Relaxed structures from a DFT study of a Ga vacancy near the interface of Al2O3 on GaN(0001)

They can include metastable forms and reference structures, such as a clean host or a free molecule. Learned potentials proposed many of the starting structures, and made any amorphous part.

A periodic cell (Al104Ga149H8N150O158, charge +1), relaxed in HSE06:
569
Lattice="11.037 11.47 0 -11.92 11.47 0 -0.3313 -0.3754 23.6772" pbc="T T T"
N -3.616 5.496 0.045
N 0.794 10.08 0.037
N -4.051 16.968 0.042
N 0.362 21.571 0.045
N 2.536 4.006 0.076
N -0.52 4.779 0.134
N -3.169 13.924 0.111
N 8.3 13.925 0.13
N 2.086 15.474 0.076
N -0.958 16.261 0.12
N 0.341 1.694 0.207
N 4.755 6.259 0.19
N 6.968 8.549 0.164
N -4.519 8.561 0.151
N -7.571 9.373 0.188
N 3.906 9.351 0.203
N -5.375 11.647 0.244
N 6.099 11.636 0.242
N -0.103 13.159 0.187
N 4.309 17.742 0.17
N 1.687 7.055 0.257
N -1.441 7.832 0.294
N -2.323 10.897 0.256
N 9.162 10.891 0.292
N 1.247 18.54 0.255
N -1.865 19.306 0.281
Ga 2.546 10.621 0.744
Ga 4.718 12.948 0.679
Ga -6.75 12.959 0.685
Ga -9.755 13.671 0.711
Ga 1.715 13.664 0.703
Ga -4.554 15.21 0.68
Ga 6.911 15.21 0.684
Ga -1.001 3.01 0.792
Ga 1.23 5.238 0.81
Ga -1.899 6.002 0.812
Ga -4.92 6.758 0.778
Ga 3.479 7.564 0.839
Ga 0.339 8.345 0.833
Ga -5.807 9.835 0.837
Ga 5.667 9.822 0.842
Ga -8.926 10.637 0.753
Ga -0.516 11.338 0.789
Ga -1.439 14.484 0.774
Ga -7.602 15.934 0.765
Ga 3.868 15.947 0.752
Ga 0.785 16.721 0.802
Ga -2.338 17.479 0.801
Ga -5.358 18.215 0.789
Ga 3.043 19.052 0.824
Ga -0.095 19.837 0.835
Ga -0.948 22.815 0.812
Ga -2.794 9.096 0.883
Ga 8.691 9.082 0.887
Ga -3.611 12.202 0.859
Ga 7.857 12.197 0.865
N 2.113 2.209 2.68
N -0.983 2.98 2.737
N 4.305 4.496 2.724
N 1.224 5.262 2.746
N -4.946 6.8 2.736
N 6.524 6.795 2.745
N -8.935 10.634 2.715
N 2.533 10.632 2.699
N -0.527 11.384 2.726
N 10.949 11.385 2.749
N -6.728 12.921 2.675
N 4.736 12.922 2.662
N 1.669 13.687 2.666
N -1.418 14.454 2.722
N -4.521 15.205 2.681
N 6.943 15.207 2.677
N 3.865 15.974 2.71
N 0.784 16.749 2.741
N -1.873 6.016 2.755
N 3.431 7.57 2.767
N 0.346 8.323 2.755
N -2.756 9.107 2.804
N 8.713 9.099 2.81
N -5.827 9.867 2.772
N 5.634 9.862 2.776
N -3.622 12.169 2.786
N 7.835 12.168 2.788
N -2.31 17.497 2.752
N 2.996 19.047 2.759
N -0.093 19.815 2.769
Ga 2.979 12.415 3.341
Ga -6.278 14.696 3.343
Ga 5.189 14.693 3.34
Ga 0.352 1.709 3.369
Ga 2.545 3.985 3.376
Ga -0.54 4.76 3.403
Ga -3.642 5.507 3.372
Ga 4.753 6.283 3.373
Ga 1.664 7.045 3.403
Ga -1.427 7.808 3.395
Ga -4.515 8.581 3.418
Ga 6.944 8.58 3.417
Ga -7.605 9.371 3.379
Ga 3.848 9.367 3.387
Ga 0.785 10.103 3.38
Ga -2.288 10.892 3.414
Ga 9.172 10.892 3.402
Ga -5.401 11.666 3.381
Ga 6.051 11.663 3.38
Ga -8.483 12.418 3.351
Ga -0.088 13.175 3.355
Ga -3.189 13.962 3.382
Ga 8.276 13.963 3.378
Ga 2.105 15.462 3.356
Ga -0.98 16.231 3.387
Ga -4.082 16.978 3.365
Ga 4.324 17.757 3.362
Ga 1.229 18.531 3.392
Ga -1.868 19.285 3.391
Ga 0.354 21.596 3.404
N 0.341 1.706 5.324
N 2.532 3.992 5.331
N -3.643 5.522 5.324
N -6.72 6.311 5.316
N 4.738 6.309 5.326
N 1.656 7.037 5.331
N -1.439 7.807 5.326
N -7.606 9.375 5.33
N 3.817 9.382 5.344
N 0.761 10.076 5.298
N 9.168 10.894 5.347
N -5.382 11.666 5.335
N 6.047 11.665 5.331
N -8.489 12.419 5.311
N 2.957 12.423 5.294
N -0.09 13.174 5.309
N -3.177 13.949 5.341
N 8.281 13.952 5.331
N -6.28 14.709 5.304
N 5.183 14.702 5.299
N 2.094 15.487 5.311
N -0.985 16.235 5.341
N -4.085 17.002 5.317
N 1.215 18.54 5.34
N -1.876 19.298 5.34
N 0.338 21.595 5.345
N -0.546 4.759 5.354
N -4.505 8.605 5.363
N 6.933 8.61 5.361
N -2.266 10.893 5.368
Ga 4.304 4.515 5.934
Ga -8.049 7.587 5.948
Ga 3.869 15.991 5.926
Ga -0.102 -0.07 5.985
Ga 2.102 2.212 5.978
Ga -0.984 2.976 5.981
Ga 1.214 5.277 6.012
Ga -1.876 6.039 5.987
Ga -4.946 6.813 5.962
Ga 6.507 6.809 5.952
Ga 3.393 7.583 5.969
Ga 0.326 8.306 6.039
Ga -2.713 9.099 5.992
Ga 8.716 9.109 5.973
Ga -5.835 9.885 5.97
Ga 5.579 9.885 5.972
Ga -8.936 10.643 5.972
Ga 2.459 10.65 5.965
Ga -0.473 11.372 5.983
Ga -3.602 12.152 5.987
Ga 7.825 12.164 5.957
Ga -6.723 12.928 5.953
Ga 4.706 12.93 5.964
Ga 1.657 13.706 5.965
Ga -1.402 14.439 5.984
Ga -4.516 15.219 5.955
Ga 6.945 15.216 5.96
Ga 0.774 16.758 5.977
Ga -2.323 17.511 5.959
Ga -0.114 19.814 5.979
N -0.101 -0.082 7.939
N 2.099 2.196 7.94
N -0.987 2.955 7.941
N -4.105 3.741 7.915
N 4.305 4.531 7.881
N -1.917 6.002 7.938
N -4.942 6.843 7.916
N 6.503 6.834 7.897
N -8.06 7.602 7.9
N 3.372 7.599 7.928
N 0.288 8.166 7.892
N 8.703 9.115 7.924
N -5.835 9.902 7.924
N 5.489 9.905 7.925
N -8.949 10.639 7.922
N 2.293 10.767 7.909
N -0.288 11.391 7.933
N 7.813 12.151 7.909
N -6.717 12.926 7.904
N 4.672 12.944 7.916
N 1.657 13.779 7.918
N -1.388 14.443 7.948
N -4.509 15.22 7.907
N 3.871 16.02 7.874
N -2.339 17.521 7.909
N -0.13 19.819 7.932
N 1.213 5.232 7.986
N -2.69 9.102 7.951
N -3.534 12.113 7.953
N 0.756 16.787 7.95
Ga -2.771 2.463 8.537
Ga 2.562 3.983 8.541
Ga -6.717 6.33 8.484
Ga 4.725 6.337 8.491
Ga -4.474 8.647 8.522
Ga 6.895 8.65 8.498
Ga -7.61 9.386 8.537
Ga 3.64 9.427 8.537
Ga 6.017 11.69 8.52
Ga -3.165 13.933 8.521
Ga -6.294 14.722 8.498
Ga 5.158 14.713 8.514
Ga 2.12 15.524 8.523
Ga -4.103 17.026 8.543
Ga 0.331 1.683 8.604
Ga -0.59 4.758 8.57
Ga -3.658 5.525 8.561
Ga 1.602 7.088 8.579
Ga -1.374 7.786 8.582
Ga -10.705 10.113 8.597
Ga -2.1 10.84 8.587
Ga 9.162 10.9 8.563
Ga -5.365 11.684 8.565
Ga -8.484 12.407 8.569
Ga 2.872 12.456 8.616
Ga -0.026 13.156 8.636
Ga -1.034 16.251 8.551
Ga 1.214 18.579 8.552
Ga -1.895 19.292 8.57
N 0.988 10.971 8.722
N -6.711 6.332 10.418
N 4.738 6.372 10.422
N 6.935 8.704 10.432
N -6.321 14.753 10.43
N -2.768 2.477 10.482
N 2.584 4.002 10.51
N -3.686 5.533 10.537
N -4.471 8.7 10.469
N -7.626 9.39 10.483
N 3.717 9.46 10.505
N 9.196 10.915 10.514
N -5.449 11.747 10.534
N 6.034 11.733 10.458
N -8.526 12.407 10.526
N -3.206 13.953 10.46
N 5.151 14.726 10.465
N 2.131 15.507 10.49
N -1.076 16.268 10.53
N -4.142 17.041 10.509
N 1.234 18.558 10.535
N -1.886 19.266 10.53
N 0.32 1.657 10.596
N -0.625 4.754 10.561
N 1.65 7.076 10.628
N -1.411 7.764 10.581
N -10.691 10.057 10.563
N -2.194 10.902 10.57
N 2.908 12.448 10.609
N -0.12 13.179 10.656
Ga 1.198 5.228 11.012
Ga -4.974 6.889 11.029
Ga 5.573 9.96 11.004
Ga -4.557 15.224 11.01
Ga 0.751 16.755 10.953
Ga 2.101 2.223 11.145
Ga -1.026 2.939 11.13
Ga -4.119 3.723 11.077
Ga 4.353 4.596 11.066
Ga 6.477 6.91 11.067
Ga -8.007 7.604 11.073
Ga 3.446 7.639 11.092
Ga -2.682 9.122 11.115
Ga 8.732 9.149 11.077
Ga -5.852 9.937 11.069
Ga -3.644 12.171 11.134
Ga 4.713 12.968 11.136
Ga -1.492 14.472 11.111
Ga 3.908 16.047 11.071
Ga -8.95 10.628 11.191
Ga 7.816 12.159 11.153
Ga -6.816 13.036 11.181
Ga 1.643 13.777 11.211
Ga -0.132 19.756 11.226
Ga -1.963 6.013 11.274
Ga 2.48 10.702 11.309
Ga -12.006 11.304 11.274
Ga -2.422 17.535 11.253
Ga 0.28 8.196 11.383
Ga -0.583 11.469 11.449
O 0.694 10.066 11.531
H -3.558 12.082 12.672
H 7.855 12.137 12.698
O 1.052 4.962 12.846
O -4.918 7.347 12.807
O 6.579 7.461 12.826
O 5.389 10.113 12.84
O -4.658 14.863 12.828
O 0.618 16.62 12.781
O -7.613 7.451 12.878
O 3.902 7.637 12.888
O -6.154 9.932 12.89
O 6.827 14.81 12.908
O -7.138 16.337 12.91
O -2.846 20.494 12.913
O 1.825 2.366 12.984
O -2.348 8.925 12.975
O 4.572 13.074 13.004
O -7.284 13.566 12.95
O 1.333 14.095 13.048
O -1.608 14.541 13.043
O 4.218 16.101 12.964
O -1.095 2.963 13.091
O -8.913 10.825 13.081
O -2.924 17.647 13.117
O -0.691 22.242 13.077
O -2.453 6.121 13.175
O -0.222 19.415 13.151
O 0.179 7.786 13.3
O 2.593 11.023 13.277
Al -3.381 7.628 13.631
O -0.489 11.572 13.587
Al -3.768 19.195 13.644
Al -6.322 14.86 13.737
Al -0.075 15.24 13.721
Al 0.552 3.469 13.763
Al -6.198 8.312 13.798
Al 5.328 8.504 13.799
Al 5.117 14.64 13.77
Al -2.765 2.881 13.874
Al 4.077 6.179 13.874
Al 4.329 11.131 13.872
Al -3.287 14.401 13.878
Al 3.548 17.49 13.907
Al 0.386 17.943 13.91
Al 0.84 6.283 13.976
Al -7.335 10.791 13.953
Al -1.345 20.753 14.045
Al -1 8.918 14.311
Al 1.134 11.104 14.323
Al -10.345 11.209 14.285
Al -8.921 13.842 14.353
Al 2.122 13.996 14.607
O 2.473 6.187 14.698
O -3.295 12.776 14.676
O -0.781 16.793 14.733
O -4.516 8.537 14.839
O 6.999 8.649 14.849
O 8.151 12.803 14.791
O 1.957 17.664 14.761
O -0.297 5.23 14.899
Al -1.772 11.873 14.918
O -6.44 11.953 14.921
Al -2.618 17.244 14.905
Al -2.143 5.697 14.959
O -6.393 6.778 15.032
O -7.23 9.345 14.991
O 4.382 9.606 14.955
O -7.727 15.068 14.997
O 0.417 0.847 15.145
O 5.068 6.961 15.074
O 3.57 14.908 15.057
O -2.304 19.121 15.104
O -2.565 3.996 15.18
O -1.865 7.57 15.197
O 0.587 9.64 15.229
O -2.071 10.172 15.219
O 9.467 10.31 15.235
O -8.883 12.223 15.194
O -5.191 14.43 15.153
O -2.92 15.501 15.154
O 0.274 21.169 15.222
O 1.48 3.139 15.277
O 4.86 12.105 15.264
O 6.121 14.437 15.295
Al 9.717 12.044 15.364
O 1.613 12.46 15.435
O 0.685 14.8 15.361
Al -4.932 12.605 15.508
O -3.942 5.922 15.747
Al 6.548 12.666 15.666
O -4.419 17.392 15.665
Al -3.564 9.589 15.928
Al 8.016 9.629 15.94
Al -5.017 7.274 16.133
Al 6.528 7.344 16.119
Al -4.034 4.202 16.324
Al -4.43 15.653 16.292
Al 2.539 6.558 16.423
O -4.365 11.014 16.415
O -1.205 12.774 16.362
O 7.191 11.053 16.531
Al -7.441 12.313 16.463
Al -0.598 16.385 16.509
Al 1.944 17.914 16.524
Al 0.714 2.065 16.59
Al 4.159 9.226 16.62
Al -0.073 5.204 16.677
O 0.808 6.741 16.749
O 2.684 8.285 16.712
Al -7.451 9.122 16.685
Al 0.438 13.429 16.679
Al -7.583 15.429 16.719
O -1.105 1.6 16.778
O -8.963 8.19 16.835
Al 3.908 15.388 16.764
Al 0.946 8.875 16.874
Al 4.262 12.365 16.9
O -2.178 17.224 16.904
O 0.307 17.76 16.949
Al 0.537 20.652 16.872
O -1.703 5.822 17.022
Al -2.283 19.017 17.047
Al -1.948 7.587 17.129
O -3.577 8.27 17.114
O -5.769 12.891 17.132
O -3.924 19.736 17.082
O -6.206 7.994 17.34
O -8.091 13.837 17.29
O 3.221 5.244 17.371
O 5.366 8.093 17.355
O -0.761 8.862 17.448
O -7.506 10.746 17.431
O 5.867 12.94 17.387
O 3.383 13.807 17.419
O -5.98 15.938 17.357
O 5.474 15.951 17.415
O 2.812 16.656 17.406
O -1.125 20.334 17.413
O 0.196 3.686 17.491
O -0.51 14.894 17.494
O 4.042 10.746 17.566
Al -2.131 13.811 17.737
O -3.325 15.146 17.696
O -2.959 3.812 17.792
Al -1.919 2.45 18.035
Al -4.752 11.796 17.956
Al 6.828 11.728 18.13
O -10.408 12.89 18.105
O 1.106 12.87 18.257
O 1.536 9.755 18.442
O -3.222 12.487 18.362
O -9.923 9.885 18.46
Al -2.811 16.698 18.648
Al -2.408 5.324 18.737
O 8.154 12.599 18.749
O -2.202 18.606 18.941
O -1.812 7.205 19.047
Al -8.564 13.803 18.989
Al -6.426 7.67 19.074
Al 5.089 7.664 19.055
Al -1.195 9.294 19.139
Al -1.598 20.799 19.081
O -5.541 10.827 19.206
Al 1.118 11.364 19.216
Al -10.355 11.485 19.194
Al 2.863 13.784 19.161
Al -6.002 16.082 19.182
Al 5.45 16.108 19.247
O 8.718 10.086 19.328
Al -7.37 10.666 19.341
O 5.977 10.733 19.298
O -0.613 10.99 19.296
O 1.674 15.164 19.35
O -1.041 22.509 19.294
Al 0.37 3.497 19.357
O 2.195 3.684 19.373
Al 2.948 5.333 19.373
O 4.669 5.991 19.371
O 1.655 6.627 19.422
O -7.741 8.829 19.387
O -2.788 10.093 19.387
O -1.359 13.59 19.389
Al -0.147 14.875 19.405
O -1.184 16.37 19.444
Al 2.474 16.794 19.382
O 4.196 17.473 19.436
O -0.872 2.236 19.472
O -0.752 4.962 19.453
O 3.755 8.775 19.459
Al 4.159 10.591 19.461
O 1.249 18.124 19.456
Al -2.061 11.939 19.608
O 3.011 12.004 19.628
O -8.511 12.078 19.582
Al 1.489 19.929 19.636
O -3.936 5.189 19.728
Al 1.944 8.421 19.671
Al 9.5 12.007 19.722
O -7.072 14.725 19.678
O 4.383 14.738 19.733
O -4.343 16.599 19.661
Al -0.633 18.102 19.767
Al -0.214 6.659 19.86
O -5.003 8.111 19.933
Al 7.183 9.601 19.879
Al -4.375 9.696 19.865
O 6.507 8.043 19.955
O -0.334 19.956 20.045
O 0.111 8.475 20.106
O 1.163 11.127 21.123
O -10.329 11.209 21.132
O 0.56 3.643 21.301
O 3.069 5.152 21.3
O -7.493 10.625 21.308
O -2.636 12.099 21.337
O -5.17 13.562 21.335
O 0.075 15.031 21.316
O 2.597 16.591 21.31
O 4.004 10.579 21.369
O 8.911 12.102 21.425
O 6.309 13.56 21.359
O 2.043 8.609 21.485
O -9.443 8.674 21.454
O 2.906 13.729 21.469
O -8.496 13.757 21.545
O -6.094 16.249 21.523
O 5.368 16.254 21.54
O -1.126 17.773 21.526
O -2.505 3.85 21.593
O -0.716 6.306 21.577
O 7.3 9.71 21.638
O -4.256 9.764 21.632
Al -6.659 14.412 21.565
Al 4.824 14.42 21.59
O -2.943 15.315 21.585
Al -4.296 16.585 21.637
Al -3.87 5.132 21.68
O -3.475 6.926 21.729
O -6.666 7.647 21.734
O -1.458 9.256 21.74
Al -8.744 11.932 21.687
Al 2.726 11.886 21.685
O -3.876 18.37 21.718
O -1.858 20.737 21.746
O 4.846 7.619 21.762
Al 0.476 9.558 21.784
Al 0.046 21.084 21.777
Al 2.257 3.652 21.862
Al -0.858 4.505 21.934
Al 6.647 8.039 21.914
Al -4.861 8.076 21.895
Al -3.565 13.601 21.906
Al 7.915 13.605 21.93
Al 1.774 15.105 21.872
Al -1.306 15.983 21.914
Al 4.498 5.882 22.015
Al -7.82 9.016 22.013
Al 3.667 8.959 22.037
Al 4.027 17.368 21.988
Al -2.722 10.483 22.112
Al -2.267 18.987 22.13
Al -1.869 7.525 22.153
Al 8.793 10.47 22.156
H -0.455 12.777 22.846
H -0.014 1.301 22.866
H 1.365 6.704 22.917
H -5.668 11.239 22.903
H 5.802 11.224 22.9
H 0.911 18.193 22.914
N 2.653 11.98 23.643
N 4.807 14.333 23.639
N -8.818 11.988 23.657
N -6.649 14.338 23.654
